Relaxed structures from a DFT study of these cases:
- MoO2Cl2 adsorbed on a full inhibitor layer of pyridine (bound by pyridine → C5H4N* + ½ H2; 4.7 per nm²) on bare W(110)
- the reaction MoO2Cl2 → MoOCl2* + O* at a full inhibitor layer of pyridine (bound by pyridine → C5H4N* + ½ H2; 4.7 per nm²) on bare W(110)
- the reaction MoO2Cl2 → MoO2Cl2* (between the inhibitors) at a full inhibitor layer of pyridine (bound by pyridine → C5H4N* + ½ H2; 4.7 per nm²) on bare W(110)
- the reaction MoO2Cl2 → MoO2Cl* + Cl* at a full inhibitor layer of pyridine (bound by pyridine → C5H4N* + ½ H2; 4.7 per nm²) on bare W(110)
- MoO2Cl2 adsorbed on a full inhibitor layer of pyridine (bound by pyridine → C5H4N* + ½ H2; 4.7 per nm²), less one molecule per cell, on bare W(110)
- the reaction [C5H4N]* + MoO2Cl2 → Cl* + [C5H4N]MoO2Cl* at a full inhibitor layer of pyridine (bound by pyridine → C5H4N* + ½ H2; 4.7 per nm²), less one molecule per cell, on bare W(110)
- the reaction MoO2Cl2 → MoOCl2* + O* at a full inhibitor layer of pyridine (bound by pyridine → C5H4N* + ½ H2; 4.7 per nm²), less one molecule per cell, on bare W(110)
- the reaction MoO2Cl2 → MoO2Cl2* (between the inhibitors) at a full inhibitor layer of pyridine (bound by pyridine → C5H4N* + ½ H2; 4.7 per nm²), less one molecule per cell, on bare W(110)

They can include metastable forms and reference structures, such as a clean host or a free molecule. Learned potentials proposed many of the starting structures, and made any amorphous part.

A slab (C35H28N7W84), relaxed in r2SCAN+rVV10 with the first 42 atoms held:
154
Lattice="12.9382 0 0 -5.9863 11.47 0 0 0 25" pbc="T T F"
W 3.862 0.273 6
W 11.586 0.819 6
W 6.373 1.365 6
W 1.159 1.912 6
W 8.883 2.458 6
W 3.669 3.004 6
W -1.545 3.55 6
W 6.179 4.096 6
W 0.965 4.643 6
W 8.69 5.189 6
W 3.476 5.735 6
W -1.738 6.281 6
W 5.986 6.827 6
W 0.772 7.374 6
W 8.497 7.92 6
W 3.283 8.466 6
W -1.931 9.012 6
W 5.793 9.558 6
W 0.579 10.104 6
W -4.635 10.651 6
W 3.09 11.197 6
W 0 0 8.235
W 7.724 0.546 8.235
W 2.51 1.092 8.235
W 10.235 1.639 8.235
W 5.021 2.185 8.235
W -0.193 2.731 8.235
W 7.531 3.277 8.235
W 2.317 3.823 8.235
W 10.042 4.37 8.235
W 4.828 4.916 8.235
W -0.386 5.462 8.235
W 7.338 6.008 8.235
W 2.124 6.554 8.235
W -3.09 7.101 8.235
W 4.635 7.647 8.235
W -0.579 8.193 8.235
W 7.145 8.739 8.235
W 1.931 9.285 8.235
W -3.283 9.832 8.235
W 4.441 10.378 8.235
W -0.772 10.924 8.235
W 1.173 1.919 10.449
W 0.983 4.651 10.446
W -1.716 6.26 10.448
W 5.793 9.552 10.447
W 3.86 0.273 10.47
W 11.575 0.811 10.482
W 6.364 1.359 10.489
W 8.861 2.454 10.47
W 3.69 3.04 10.469
W -1.554 3.543 10.473
W 6.202 4.107 10.5
W 8.71 5.189 10.477
W 3.482 5.752 10.494
W 5.996 6.819 10.504
W 0.766 7.385 10.461
W 8.49 7.914 10.478
W 3.278 8.473 10.454
W -1.937 8.995 10.485
W 0.569 10.107 10.473
W -4.645 10.645 10.473
W 3.104 11.187 10.464
W 2.498 1.096 12.572
W -0.132 2.744 12.626
W 2.299 3.78 12.623
W -0.41 5.448 12.607
W 7.163 8.765 12.642
W 12.903 0.041 12.658
W 7.811 0.522 12.698
W 10.223 1.652 12.724
W 5.047 2.161 12.675
W 7.535 3.266 12.651
W 9.988 4.367 12.653
W 2.143 6.569 12.653
W -3.142 7.122 12.691
W 4.666 7.673 12.661
W -0.602 8.188 12.662
W 1.869 9.266 12.67
W -3.302 9.925 12.696
W 4.482 10.354 12.668
W -0.837 10.875 12.674
W 4.848 4.876 12.765
W 7.282 6.012 12.771
C -1.507 6.877 14.243
N 5.501 0.765 14.341
C 6.742 1.528 14.29
N -1.887 5.479 14.272
C 3.417 4.506 14.422
N 2.348 5.408 14.448
C 8.663 7.731 14.407
N -4.369 9.145 14.398
C -0.554 1.693 14.477
C 5.959 5.918 14.563
N 4.969 6.899 14.611
C 2.451 10.122 14.576
N 11.015 1.536 14.696
N 3.837 10.148 14.679
H 1.359 1.838 15.42
H 10.782 3.773 15.438
H -4.828 10.906 15.402
C 7.171 2.1 15.533
H 8.082 2.69 15.507
H 4.404 2.964 15.526
C 3.583 3.663 15.547
C -1.902 4.822 15.499
C 1.532 5.471 15.55
H 0.743 6.205 15.491
C -1.269 7.508 15.513
H -1.063 8.574 15.498
C -4.74 9.835 15.534
H -2.022 11.433 15.5
C 4.866 0.565 15.562
C 0.296 1.714 15.596
H 7.01 4.475 15.729
H 8.678 6.038 15.733
C 8.504 7.103 15.678
H 3.447 7.804 15.676
H 0.635 10.186 15.702
C 6.271 5.26 15.766
C 4.298 7.144 15.76
H 5.535 10.074 15.845
C 1.714 10.163 15.769
C 10.532 1.42 15.945
C 4.451 10.106 15.869
H 9.464 1.274 16.037
C 5.361 1.047 16.73
C 6.537 1.855 16.717
C 2.782 3.756 16.66
C 1.735 4.694 16.655
C -1.648 5.443 16.677
C -1.335 6.831 16.693
C 8.018 9.213 16.729
C 8.208 7.809 16.807
C -0.208 1.635 16.89
C 4.652 6.553 16.95
C 5.675 5.6 16.962
C 2.344 10.129 17.007
C 11.355 1.49 17.059
C 3.736 10.076 17.056
H 2.958 3.116 17.517
H 1.067 4.804 17.501
H 6.934 2.256 17.644
H -1.695 4.862 17.589
H -1.165 7.346 17.631
H 7.756 9.8 17.6
H 4.843 0.824 17.654
H 0.459 1.685 17.745
H 4.098 6.806 17.846
H 8.121 7.299 17.759
H 5.956 5.098 17.882
H 1.757 10.131 17.919
H 10.909 1.404 18.043
H 4.274 10.028 17.995

A slab (C35Cl2H28MoN7O2W84), relaxed in r2SCAN+rVV10 with the first 42 atoms held:
159
Lattice="12.9382 0 0 -5.9863 11.47 0 0 0 30" pbc="T T F"
W 3.862 0.273 6
W 11.586 0.819 6
W 6.373 1.365 6
W 1.159 1.912 6
W 8.883 2.458 6
W 3.669 3.004 6
W -1.545 3.55 6
W 6.179 4.096 6
W 0.965 4.643 6
W 8.69 5.189 6
W 3.476 5.735 6
W -1.738 6.281 6
W 5.986 6.827 6
W 0.772 7.374 6
W 8.497 7.92 6
W 3.283 8.466 6
W -1.931 9.012 6
W 5.793 9.558 6
W 0.579 10.104 6
W -4.635 10.651 6
W 3.09 11.197 6
W 0 0 8.235
W 7.724 0.546 8.235
W 2.51 1.092 8.235
W 10.235 1.639 8.235
W 5.021 2.185 8.235
W -0.193 2.731 8.235
W 7.531 3.277 8.235
W 2.317 3.823 8.235
W 10.042 4.37 8.235
W 4.828 4.916 8.235
W -0.386 5.462 8.235
W 7.338 6.008 8.235
W 2.124 6.554 8.235
W -3.09 7.101 8.235
W 4.635 7.647 8.235
W -0.579 8.193 8.235
W 7.145 8.739 8.235
W 1.931 9.285 8.235
W -3.283 9.832 8.235
W 4.441 10.378 8.235
W -0.772 10.924 8.235
W 8.879 2.475 10.435
W 8.735 5.194 10.448
W -1.719 6.253 10.445
W -4.621 10.629 10.448
W 3.845 0.273 10.503
W 11.571 0.807 10.464
W 6.358 1.365 10.48
W 1.168 1.917 10.455
W 3.684 3.021 10.489
W -1.536 3.541 10.462
W 6.199 4.118 10.476
W 0.99 4.637 10.454
W 3.491 5.75 10.529
W 5.981 6.829 10.469
W 0.782 7.389 10.483
W 8.502 7.918 10.466
W 3.279 8.48 10.5
W -1.926 9.005 10.519
W 5.754 9.558 10.478
W 0.545 10.116 10.46
W 3.072 11.18 10.49
W 0.005 0.035 12.561
W 7.724 0.613 12.587
W 10.244 1.697 12.617
W 5.058 2.25 12.635
W -0.168 2.724 12.629
W 7.57 3.289 12.616
W 2.287 3.731 12.638
W 10.024 4.383 12.642
W -0.389 5.427 12.587
W 7.329 6.036 12.622
W -0.611 8.11 12.627
W 7.112 8.766 12.594
W 2.591 1.088 12.692
W 2.148 6.514 12.675
W -3.291 9.816 12.718
W 4.833 4.981 12.781
W -3.145 7.161 12.796
W 4.65 7.703 12.826
W 1.884 9.256 12.768
W 4.426 10.433 12.782
W -0.713 10.951 12.802
O 0.098 9.463 13.945
O -2.544 11.183 14.113
C 12.065 1.135 14.204
C 6.729 1.995 14.221
N -2.005 5.498 14.298
C -1.284 6.742 14.287
N -4.813 9.298 14.307
N 10.768 0.525 14.355
N 6.211 0.68 14.39
C 3.545 4.384 14.415
N 2.376 5.161 14.409
C -3.809 8.302 14.52
N 4.231 9.125 14.549
C 6.502 6.048 14.56
N 5.188 6.491 14.616
C 2.841 9.199 14.652
H -5.262 11.248 15.083
C -0.346 1.848 15.34
H 0.692 2.163 15.315
H 7.633 3.649 15.255
H 0.588 5.579 15.346
C 7.211 2.66 15.387
H 10.256 3.869 15.416
C -4.822 10.3 15.362
H 9.064 0.309 15.525
C 10.044 0.769 15.497
C -2.151 4.812 15.499
C 1.533 5.096 15.486
H 6.088 9.198 15.452
H 4.769 3.099 15.631
C 3.878 3.71 15.614
C -0.807 7.206 15.563
H -0.282 8.147 15.571
C 5.032 9.282 15.647
C 6.116 0.18 15.671
H 8.204 5.498 15.747
H -0.278 10.653 15.745
C 7.158 5.78 15.787
C 4.546 6.57 15.817
H 3.511 6.882 15.783
C -3.565 8.004 15.899
Mo -2.815 10.189 15.937
C 2.306 9.291 15.97
H 1.235 9.269 16.096
H -3.003 7.13 16.151
C 11.864 1.985 16.494
C 10.549 1.471 16.558
C 7.115 2.122 16.639
C 1.905 4.541 16.674
C -1.658 5.27 16.68
C -0.959 6.499 16.72
C -4.854 9.876 16.73
C 6.521 0.853 16.783
C 3.134 3.863 16.756
Cl 3.073 0.886 16.898
C 4.52 9.486 16.894
C 6.527 5.947 16.994
C 5.176 6.319 17.003
C -4.23 8.651 16.964
C 3.12 9.445 17.062
H 9.94 1.577 17.447
H -0.624 2.459 17.358
H 7.461 2.68 17.502
H 1.232 4.605 17.521
H -5.263 10.498 17.516
H -1.813 4.677 17.573
H 6.347 0.394 17.748
H 3.454 3.405 17.681
H -0.579 6.9 17.65
H 5.192 9.603 17.733
H 7.063 5.795 17.925
H 4.624 6.442 17.926
Cl -1.49 9.621 17.9
H -4.076 8.289 17.973
H 2.684 9.543 18.051

A slab (C35Cl2H28MoN7O2W84, net moment 1.9 μB), relaxed in r2SCAN+rVV10 with the first 42 atoms held:
159
Lattice="12.9382 0 0 -5.9863 11.47 0 0 0 30" pbc="T T F"
W 3.862 0.273 6
W 11.586 0.819 6
W 6.373 1.365 6
W 1.159 1.912 6
W 8.883 2.458 6
W 3.669 3.004 6
W -1.545 3.55 6
W 6.179 4.096 6
W 0.965 4.643 6
W 8.69 5.189 6
W 3.476 5.735 6
W -1.738 6.281 6
W 5.986 6.827 6
W 0.772 7.374 6
W 8.497 7.92 6
W 3.283 8.466 6
W -1.931 9.012 6
W 5.793 9.558 6
W 0.579 10.104 6
W -4.635 10.651 6
W 3.09 11.197 6
W 0 0 8.235
W 7.724 0.546 8.235
W 2.51 1.092 8.235
W 10.235 1.639 8.235
W 5.021 2.185 8.235
W -0.193 2.731 8.235
W 7.531 3.277 8.235
W 2.317 3.823 8.235
W 10.042 4.37 8.235
W 4.828 4.916 8.235
W -0.386 5.462 8.235
W 7.338 6.008 8.235
W 2.124 6.554 8.235
W -3.09 7.101 8.235
W 4.635 7.647 8.235
W -0.579 8.193 8.235
W 7.145 8.739 8.235
W 1.931 9.285 8.235
W -3.283 9.832 8.235
W 4.441 10.378 8.235
W -0.772 10.924 8.235
W 8.879 2.476 10.438
W -1.716 6.253 10.442
W -4.62 10.631 10.44
W 3.847 0.28 10.501
W 11.57 0.806 10.465
W 6.357 1.365 10.482
W 1.17 1.917 10.462
W 3.687 3.023 10.493
W -1.535 3.541 10.463
W 6.2 4.118 10.479
W 0.99 4.635 10.456
W 8.735 5.194 10.45
W 3.491 5.749 10.53
W 5.982 6.828 10.473
W 0.785 7.389 10.481
W 8.496 7.911 10.46
W 3.28 8.48 10.5
W -1.924 9.004 10.51
W 5.753 9.559 10.478
W 0.545 10.115 10.458
W 3.069 11.18 10.492
W 0.007 0.033 12.559
W 7.715 0.613 12.589
W 10.241 1.701 12.617
W 5.058 2.247 12.646
W -0.171 2.725 12.639
W 7.568 3.29 12.62
W 2.285 3.727 12.645
W 10.032 4.391 12.644
W -0.388 5.431 12.584
W 7.327 6.037 12.638
W -0.606 8.109 12.628
W 7.107 8.766 12.598
W 2.587 1.088 12.696
W 2.149 6.513 12.672
W -3.333 9.835 12.674
W 4.838 4.979 12.781
W -3.148 7.171 12.783
W 4.65 7.709 12.827
W 1.877 9.262 12.766
W 4.416 10.437 12.786
W -0.735 10.949 12.796
O 0.088 9.47 13.949
O -2.515 11.077 14.112
C 12.066 1.111 14.204
C 6.758 1.984 14.23
N -2.002 5.544 14.305
C -1.243 6.767 14.294
N -4.744 9.304 14.296
N 10.758 0.525 14.354
N 6.138 0.707 14.385
C 3.554 4.389 14.415
N 2.373 5.149 14.407
C -3.874 8.223 14.493
N 4.234 9.126 14.548
C 6.47 6.023 14.564
N 5.168 6.502 14.62
C 2.846 9.245 14.645
H -5.211 11.221 15.11
C -0.347 1.842 15.328
H 0.696 2.14 15.307
H 7.742 3.571 15.29
H 0.561 5.487 15.332
C 7.234 2.623 15.415
H 10.231 3.93 15.427
H 6.093 9.197 15.448
C -4.771 10.271 15.381
H 9.035 0.376 15.505
C 10.024 0.816 15.479
C -2.157 4.862 15.507
C 1.531 5.061 15.484
H 4.833 3.177 15.645
C 3.921 3.758 15.625
C -0.755 7.217 15.572
H -0.21 8.149 15.576
C 5.037 9.299 15.642
C 5.987 0.213 15.668
H -0.4 10.675 15.716
H 8.165 5.453 15.751
C 7.124 5.752 15.791
C 4.53 6.602 15.821
H 3.499 6.926 15.786
C -3.545 7.984 15.861
C 2.313 9.384 15.959
H -2.957 7.126 16.097
H 1.241 9.401 16.079
Mo -2.795 10.341 16.16
C 10.529 1.533 16.53
C 11.854 2.019 16.472
C 7.049 2.107 16.665
C 1.932 4.554 16.683
C -1.642 5.299 16.688
C -0.92 6.517 16.73
C -4.854 9.82 16.741
C 6.388 0.867 16.791
C 3.193 3.934 16.773
Cl 2.861 1.043 16.919
C 4.528 9.536 16.884
C 6.507 5.962 17
C 5.163 6.361 17.008
C -4.175 8.612 16.952
C 3.127 9.531 17.051
H -0.634 2.505 17.329
H 9.909 1.674 17.407
H 7.398 2.645 17.539
H 1.261 4.605 17.531
H -5.342 10.381 17.527
H -1.805 4.705 17.578
H 3.545 3.531 17.713
H -0.529 6.907 17.661
H 5.201 9.656 17.723
H 6.179 0.412 17.75
H 7.047 5.82 17.93
H 4.619 6.51 17.932
H -4.031 8.219 17.95
H 2.693 9.657 18.038
Cl -1.545 9.743 18.138

A slab (C35Cl2H28MoN7O2W84), relaxed in r2SCAN+rVV10 with the first 42 atoms held:
159
Lattice="12.9382 0 0 -5.9863 11.47 0 0 0 30" pbc="T T F"
W 3.862 0.273 6
W 11.586 0.819 6
W 6.373 1.365 6
W 1.159 1.912 6
W 8.883 2.458 6
W 3.669 3.004 6
W -1.545 3.55 6
W 6.179 4.096 6
W 0.965 4.643 6
W 8.69 5.189 6
W 3.476 5.735 6
W -1.738 6.281 6
W 5.986 6.827 6
W 0.772 7.374 6
W 8.497 7.92 6
W 3.283 8.466 6
W -1.931 9.012 6
W 5.793 9.558 6
W 0.579 10.104 6
W -4.635 10.651 6
W 3.09 11.197 6
W 0 0 8.235
W 7.724 0.546 8.235
W 2.51 1.092 8.235
W 10.235 1.639 8.235
W 5.021 2.185 8.235
W -0.193 2.731 8.235
W 7.531 3.277 8.235
W 2.317 3.823 8.235
W 10.042 4.37 8.235
W 4.828 4.916 8.235
W -0.386 5.462 8.235
W 7.338 6.008 8.235
W 2.124 6.554 8.235
W -3.09 7.101 8.235
W 4.635 7.647 8.235
W -0.579 8.193 8.235
W 7.145 8.739 8.235
W 1.931 9.285 8.235
W -3.283 9.832 8.235
W 4.441 10.378 8.235
W -0.772 10.924 8.235
W 8.7 5.2 10.426
W 0.776 7.379 10.44
W 5.806 9.549 10.445
W -4.637 10.628 10.442
W 3.1 11.184 10.445
W 3.863 0.271 10.463
W 11.583 0.823 10.486
W 6.365 1.364 10.471
W 1.153 1.897 10.47
W 8.876 2.48 10.469
W 3.674 3.037 10.458
W -1.546 3.544 10.506
W 6.191 4.108 10.478
W 0.953 4.645 10.503
W 3.482 5.757 10.494
W -1.747 6.263 10.499
W 5.991 6.836 10.486
W 8.497 7.924 10.467
W 3.274 8.473 10.451
W -1.92 8.998 10.459
W 0.569 10.103 10.48
W 2.504 1.084 12.574
W 10.253 1.618 12.65
W 5.03 2.169 12.639
W 7.512 3.259 12.606
W 2.377 3.751 12.613
W -0.345 5.471 12.643
W 4.465 10.358 12.65
W 12.92 0.013 12.66
W 7.817 0.525 12.673
W 4.853 4.892 12.747
W 7.322 6.022 12.657
W 2.165 6.59 12.685
W -3.137 7.057 12.678
W 4.681 7.7 12.662
W -0.563 8.222 12.716
W 7.148 8.749 12.724
W 1.872 9.262 12.68
W -3.26 9.892 12.675
W -0.831 10.896 12.683
W -0.164 2.732 12.784
W 9.947 4.359 12.839
C 6.769 1.603 14.232
N 5.535 0.855 14.321
C 3.358 4.648 14.44
C -0.379 1.147 14.451
N 11.237 1.6 14.488
C 6.154 6.04 14.526
C 2.39 10.281 14.534
N 2.538 5.757 14.601
N 5.134 6.987 14.611
O 10.034 4.241 14.696
N -2.538 7.084 14.709
C -1.271 7.607 14.656
C -3.885 9.597 14.709
N 3.767 10.402 14.678
N 7.744 9.211 14.775
Cl -0.07 4.277 14.851
C 7.198 2.27 15.425
H 4.17 2.94 15.413
H 8.097 2.871 15.364
H 3.917 0.294 15.495
C 4.872 0.796 15.537
C 3.557 3.814 15.549
H 1.424 0.881 15.607
H 0.534 10.347 15.589
C 0.381 1.172 15.671
H 9.55 1.628 15.715
C 10.606 1.877 15.727
H 7.398 4.737 15.682
C 6.608 5.47 15.731
C 1.609 10.367 15.698
C 2.052 6.055 15.817
H 8.808 6.338 15.776
C 4.573 7.288 15.803
H 3.751 7.99 15.769
C -3.112 6.692 15.852
H 1.428 6.93 15.865
C -0.63 7.81 15.899
H 0.316 8.329 15.903
H 6.1 8.76 15.91
C -3.204 9.772 15.923
H -2.14 9.946 15.896
C 4.325 10.543 15.887
H 5.395 10.69 15.906
C 7.124 9.075 15.951
Mo 10.7 3.888 16.508
C 6.566 2.108 16.625
C 5.377 1.329 16.679
C 3.027 4.105 16.795
C -0.175 1.5 16.865
C 11.36 1.829 16.947
C 2.278 5.268 16.928
C 6.102 5.856 16.959
C 5.045 6.767 16.988
C 2.186 10.45 16.956
C -2.446 6.762 17.062
C -1.187 7.38 17.082
C -3.847 9.659 17.143
C 3.574 10.524 17.051
C 7.744 9.318 17.161
O 9.273 3.874 17.396
H 6.969 2.579 17.514
H 4.822 1.211 17.602
H 3.2 3.448 17.64
H 0.415 1.499 17.773
H 1.565 10.482 17.844
H 10.836 1.603 17.871
H 6.509 5.44 17.874
H 1.836 5.556 17.871
H 4.577 7.067 17.917
H -2.942 6.451 17.972
H -0.661 7.506 18.021
H 4.077 10.616 18.005
H 7.186 9.204 18.082
H -3.298 9.807 18.068
Cl -0.633 4.388 18.236

A slab (C30Cl2H24MoN6O2W84), relaxed in r2SCAN+rVV10 with the first 42 atoms held:
149
Lattice="12.9382 0 0 -5.9863 11.47 0 0 0 27.5" pbc="T T F"
W 3.862 0.273 6
W 11.586 0.819 6
W 6.373 1.365 6
W 1.159 1.912 6
W 8.883 2.458 6
W 3.669 3.004 6
W -1.545 3.55 6
W 6.179 4.096 6
W 0.965 4.643 6
W 8.69 5.189 6
W 3.476 5.735 6
W -1.738 6.281 6
W 5.986 6.827 6
W 0.772 7.374 6
W 8.497 7.92 6
W 3.283 8.466 6
W -1.931 9.012 6
W 5.793 9.558 6
W 0.579 10.104 6
W -4.635 10.651 6
W 3.09 11.197 6
W 0 0 8.235
W 7.724 0.546 8.235
W 2.51 1.092 8.235
W 10.235 1.639 8.235
W 5.021 2.185 8.235
W -0.193 2.731 8.235
W 7.531 3.277 8.235
W 2.317 3.823 8.235
W 10.042 4.37 8.235
W 4.828 4.916 8.235
W -0.386 5.462 8.235
W 7.338 6.008 8.235
W 2.124 6.554 8.235
W -3.09 7.101 8.235
W 4.635 7.647 8.235
W -0.579 8.193 8.235
W 7.145 8.739 8.235
W 1.931 9.285 8.235
W -3.283 9.832 8.235
W 4.441 10.378 8.235
W -0.772 10.924 8.235
W 8.477 7.92 10.443
W 0.558 10.111 10.45
W 3.881 0.275 10.453
W 11.59 0.829 10.485
W 6.381 1.367 10.484
W 1.158 1.917 10.465
W 8.884 2.461 10.475
W 3.683 3.003 10.458
W -1.553 3.546 10.49
W 6.199 4.089 10.458
W 0.963 4.641 10.456
W 8.701 5.197 10.495
W 3.473 5.732 10.5
W -1.728 6.274 10.473
W 5.981 6.812 10.482
W 0.748 7.389 10.457
W 3.27 8.456 10.497
W -1.941 9.012 10.484
W 5.755 9.557 10.459
W -4.626 10.66 10.475
W 3.092 11.197 10.479
W 7.746 0.563 12.626
W 5.014 2.252 12.642
W -0.361 5.501 12.633
W 7.141 8.772 12.588
W 1.911 9.273 12.643
W -0.774 10.913 12.632
W 2.532 1.079 12.66
W 10.247 1.635 12.744
W -0.155 2.713 12.7
W 7.529 3.297 12.666
W 2.334 3.847 12.718
W 10.046 4.329 12.67
W 4.847 4.957 12.692
W 7.37 5.983 12.673
W 2.11 6.535 12.685
W -3.103 7.167 12.68
W -0.561 8.206 12.659
W -3.258 9.832 12.657
W 4.48 10.397 12.653
W 6.946 11.425 12.692
W 4.668 7.66 12.753
C 6.753 1.875 14.245
C -1.609 6.73 14.244
N 5.867 0.739 14.279
C 0.801 1.135 14.308
N 8.348 7.008 14.343
C 8.485 8.451 14.255
N -1.928 5.329 14.36
C 4.305 6.051 14.516
N 4.29 9.08 14.466
C 2.975 9.544 14.466
N 2.995 6.505 14.6
C 0.888 3.578 14.666
C 2.193 1.05 14.786
C 2.963 2.263 14.795
N 0.093 2.371 14.771
C 2.318 3.554 14.867
H 0.398 4.438 15.114
Cl 10.27 1.279 15.172
H 3.958 2.236 15.231
H 2.559 0.209 15.358
C -1.177 7.402 15.433
H -0.999 8.474 15.369
C 5.41 0.287 15.514
C 7.153 2.411 15.515
H 7.896 3.202 15.498
H 2.759 4.293 15.518
H 6.08 8.822 15.5
C -4.342 9.158 15.493
H -4.418 10.235 15.458
H -1.248 10.907 15.456
H 10.674 3.731 15.647
C -1.879 4.743 15.607
H 8.321 5.328 15.558
C 8.411 6.407 15.583
C 5.051 9.137 15.607
H 6.025 5.483 15.662
C 4.997 5.816 15.723
C 2.456 10.037 15.689
H 1.447 10.429 15.693
C 2.422 6.752 15.801
H 1.422 7.166 15.767
C -1.032 6.748 16.625
C 5.755 0.865 16.691
Mo -0.567 1.655 16.667
C 6.669 1.951 16.701
C -1.414 5.388 16.716
C 8.521 7.107 16.743
C -4.339 8.522 16.704
C 4.524 9.535 16.8
C 3.194 9.994 16.844
C 4.37 5.947 16.947
O 12.598 0.014 17.045
C 3.061 6.445 16.98
H -0.699 7.282 17.508
H 5.34 0.472 17.61
H 6.998 2.384 17.636
H -4.344 9.103 17.618
O 11.193 2.352 17.681
Cl 1.297 2.602 17.678
H -1.399 4.851 17.655
H 8.533 6.57 17.682
H 5.151 9.534 17.679
H 2.771 10.344 17.779
H 4.885 5.69 17.864
H 2.542 6.599 17.917

A slab (C30Cl2H24MoN6O2W84), relaxed in r2SCAN+rVV10 with the first 42 atoms held:
149
Lattice="12.9382 0 0 -5.9863 11.47 0 0 0 27.5" pbc="T T F"
W 3.862 0.273 6
W 11.586 0.819 6
W 6.373 1.365 6
W 1.159 1.912 6
W 8.883 2.458 6
W 3.669 3.004 6
W -1.545 3.55 6
W 6.179 4.096 6
W 0.965 4.643 6
W 8.69 5.189 6
W 3.476 5.735 6
W -1.738 6.281 6
W 5.986 6.827 6
W 0.772 7.374 6
W 8.497 7.92 6
W 3.283 8.466 6
W -1.931 9.012 6
W 5.793 9.558 6
W 0.579 10.104 6
W -4.635 10.651 6
W 3.09 11.197 6
W 0 0 8.235
W 7.724 0.546 8.235
W 2.51 1.092 8.235
W 10.235 1.639 8.235
W 5.021 2.185 8.235
W -0.193 2.731 8.235
W 7.531 3.277 8.235
W 2.317 3.823 8.235
W 10.042 4.37 8.235
W 4.828 4.916 8.235
W -0.386 5.462 8.235
W 7.338 6.008 8.235
W 2.124 6.554 8.235
W -3.09 7.101 8.235
W 4.635 7.647 8.235
W -0.579 8.193 8.235
W 7.145 8.739 8.235
W 1.931 9.285 8.235
W -3.283 9.832 8.235
W 4.441 10.378 8.235
W -0.772 10.924 8.235
W 8.477 7.919 10.444
W 3.881 0.274 10.453
W 11.59 0.83 10.484
W 6.38 1.367 10.484
W 1.158 1.917 10.464
W 8.884 2.462 10.475
W 3.684 3.002 10.458
W -1.553 3.547 10.49
W 6.2 4.09 10.458
W 0.964 4.641 10.456
W 8.701 5.197 10.496
W 3.474 5.732 10.499
W -1.729 6.273 10.474
W 5.98 6.813 10.482
W 0.747 7.388 10.458
W 3.269 8.456 10.497
W -1.943 9.01 10.486
W 5.753 9.561 10.453
W 0.558 10.111 10.451
W -4.626 10.661 10.474
W 3.091 11.197 10.479
W 7.746 0.562 12.627
W 5.014 2.251 12.642
W -0.361 5.501 12.633
W 7.139 8.772 12.583
W 1.911 9.272 12.645
W -0.773 10.913 12.632
W 2.534 1.078 12.66
W 10.249 1.634 12.741
W -0.154 2.716 12.698
W 7.53 3.295 12.667
W 2.333 3.847 12.716
W 10.047 4.33 12.67
W 4.848 4.958 12.69
W 7.369 5.979 12.683
W 2.112 6.535 12.684
W -3.112 7.17 12.683
W -0.564 8.203 12.66
W -3.256 9.838 12.656
W 4.48 10.397 12.651
W 6.946 11.425 12.69
W 4.67 7.659 12.755
C 6.752 1.881 14.247
C -1.606 6.736 14.242
N 5.877 0.737 14.278
C 0.8 1.135 14.308
C 8.431 8.419 14.263
N -1.919 5.332 14.355
N 8.342 6.976 14.362
C 4.316 6.053 14.515
N 4.294 9.08 14.466
C 2.979 9.546 14.466
N 3.004 6.504 14.598
C 0.898 3.576 14.665
C 2.191 1.043 14.788
C 2.967 2.252 14.794
N 0.097 2.374 14.767
C 2.327 3.547 14.865
H 0.412 4.439 15.112
Cl 10.271 1.283 15.17
H 3.962 2.221 15.232
H 2.554 0.196 15.353
C -1.167 7.404 15.432
H -0.993 8.477 15.371
H -4.463 10.216 15.448
H -1.233 10.895 15.449
C 5.423 0.277 15.511
C 7.152 2.411 15.519
H 7.887 3.209 15.504
H 2.772 4.286 15.513
H 6.084 8.822 15.499
C -4.358 9.141 15.489
H 10.687 3.733 15.642
C -1.865 4.745 15.602
H 8.372 5.305 15.591
C 8.449 6.385 15.603
C 5.056 9.14 15.607
H 6.043 5.503 15.659
C 5.013 5.829 15.722
C 2.463 10.042 15.689
H 1.454 10.433 15.693
C 2.432 6.754 15.8
H 1.432 7.165 15.766
C -1.013 6.747 16.621
C 5.769 0.848 16.691
Mo -0.569 1.655 16.666
C 6.677 1.939 16.704
C -1.394 5.386 16.71
C -4.298 8.514 16.703
C 8.584 7.097 16.753
C 4.531 9.543 16.799
C 3.202 10.003 16.843
C 4.387 5.962 16.946
C 3.075 6.452 16.979
O 12.606 0.017 17.051
H -0.677 7.279 17.503
H 5.359 0.446 17.609
H 7.009 2.368 17.641
H -1.378 4.847 17.648
H -4.279 9.099 17.614
O 11.186 2.345 17.677
Cl 1.285 2.621 17.677
H 8.632 6.568 17.696
H 5.159 9.543 17.678
H 2.781 10.357 17.777
H 4.908 5.717 17.863
H 2.557 6.61 17.917
